Relaxed crystal structures

In2SiF6 (Fm-3m), relaxed in PBE0:
{"group": "Fm-3m", "cell": {"a": 8.616}, "sites": [["In", "8c", 0.25, 0.25, 0.25], ["Si", "4a", 0, 0, 0], ["F", "24e", 0.1969, 0, 0]]}

MgIn7Si4F24 (P-43m), relaxed in PBE0:
{"group": "P-43m", "cell": {"a": 8.574}, "sites": [["Mg", "1a", 0, 0, 0], ["In", "1b", 0.5, 0.5, 0.5], ["In", "3c", 0, 0.5, 0.5], ["In", "3d", 0.5, 0, 0], ["Si", "4e", 0.2461, 0.2461, 0.2461], ["F", "12i", 0.2459, 0.2459, 0.0485], ["F", "12i", 0.2466, 0.2466, 0.4441]]}

MgIn7Si4F24 (P-43m), relaxed in r2SCAN:
{"group": "P-43m", "cell": {"a": 8.406}, "sites": [["Mg", "1a", 0, 0, 0], ["In", "1b", 0.5, 0.5, 0.5], ["In", "3c", 0, 0.5, 0.5], ["In", "3d", 0.5, 0, 0], ["Si", "4e", 0.2472, 0.2472, 0.2472], ["F", "12i", 0.247, 0.247, 0.0452], ["F", "12i", 0.2476, 0.2476, 0.4495]]}

NiIn7Si4F24 (P-42m), relaxed in PBE0:
{"group": "P-42m", "cell": {"a": 8.702, "c": 8.915}, "sites": [["Ni", "1a", 0, 0, 0], ["In", "1b", 0.5, 0.5, 0.5], ["In", "1c", 0, 0, 0.5], ["In", "1d", 0.5, 0.5, 0], ["In", "2e", 0.5, 0, 0], ["In", "2f", 0.5, 0, 0.5], ["Si", "4n", 0.2341, 0.2341, 0.2405], ["F", "4n", 0.173, 0.173, 0.0672], ["F", "4n", 0.2925, 0.2925, 0.4148], ["F", "8o", 0.0502, 0.2476, 0.2972], ["F", "8o", 0.2292, 0.4203, 0.1837]]}

LiIn7Si4F24 (P-43m), relaxed in PBE0:
{"group": "P-43m", "cell": {"a": 8.5}, "sites": [["Li", "1a", 0, 0, 0], ["In", "1b", 0.5, 0.5, 0.5], ["In", "3c", 0, 0.5, 0.5], ["In", "3d", 0.5, 0, 0], ["Si", "4e", 0.2407, 0.2407, 0.2407], ["F", "12i", 0.2404, 0.2404, 0.0419], ["F", "12i", 0.2422, 0.2422, 0.4409]]}

CuIn7Si4F24 (P-43m), relaxed in PBE0:
{"group": "P-43m", "cell": {"a": 8.492}, "sites": [["Cu", "1a", 0, 0, 0], ["In", "1b", 0.5, 0.5, 0.5], ["In", "3c", 0, 0.5, 0.5], ["In", "3d", 0.5, 0, 0], ["Si", "4e", 0.24, 0.24, 0.24], ["F", "12i", 0.2399, 0.2399, 0.0411], ["F", "12i", 0.2416, 0.2416, 0.4405]]}

NaIn7Si4F24 (P-43m), relaxed in PBE0:
{"group": "P-43m", "cell": {"a": 8.524}, "sites": [["Na", "1a", 0, 0, 0], ["In", "1b", 0.5, 0.5, 0.5], ["In", "3c", 0, 0.5, 0.5], ["In", "3d", 0.5, 0, 0], ["Si", "4e", 0.2421, 0.2421, 0.2421], ["F", "12i", 0.2418, 0.2418, 0.0437], ["F", "12i", 0.2433, 0.2433, 0.4416]]}

AgIn7Si4F24 (P-43m), relaxed in PBE0:
{"group": "P-43m", "cell": {"a": 8.52}, "sites": [["Ag", "1a", 0, 0, 0], ["In", "1b", 0.5, 0.5, 0.5], ["In", "3c", 0, 0.5, 0.5], ["In", "3d", 0.5, 0, 0], ["Si", "4e", 0.2428, 0.2428, 0.2428], ["F", "12i", 0.2427, 0.2427, 0.0442], ["F", "12i", 0.2439, 0.2439, 0.4424]]}

In7CrSi4F24 (P-43m), relaxed in PBE0:
{"group": "P-43m", "cell": {"a": 8.518}, "sites": [["In", "1a", 0, 0, 0], ["In", "3c", 0, 0.5, 0.5], ["In", "3d", 0.5, 0, 0], ["Cr", "1b", 0.5, 0.5, 0.5], ["Si", "4e", 0.2573, 0.2573, 0.2573], ["F", "12i", 0.2562, 0.2562, 0.0577], ["F", "12i", 0.2574, 0.2574, 0.4559]]}

Li2SiF6 (Fm-3m), relaxed in PBE0:
{"group": "Fm-3m", "cell": {"a": 7.311}, "sites": [["Li", "8c", 0.25, 0.25, 0.25], ["Si", "4a", 0, 0, 0], ["F", "24e", 0.2297, 0, 0]]}
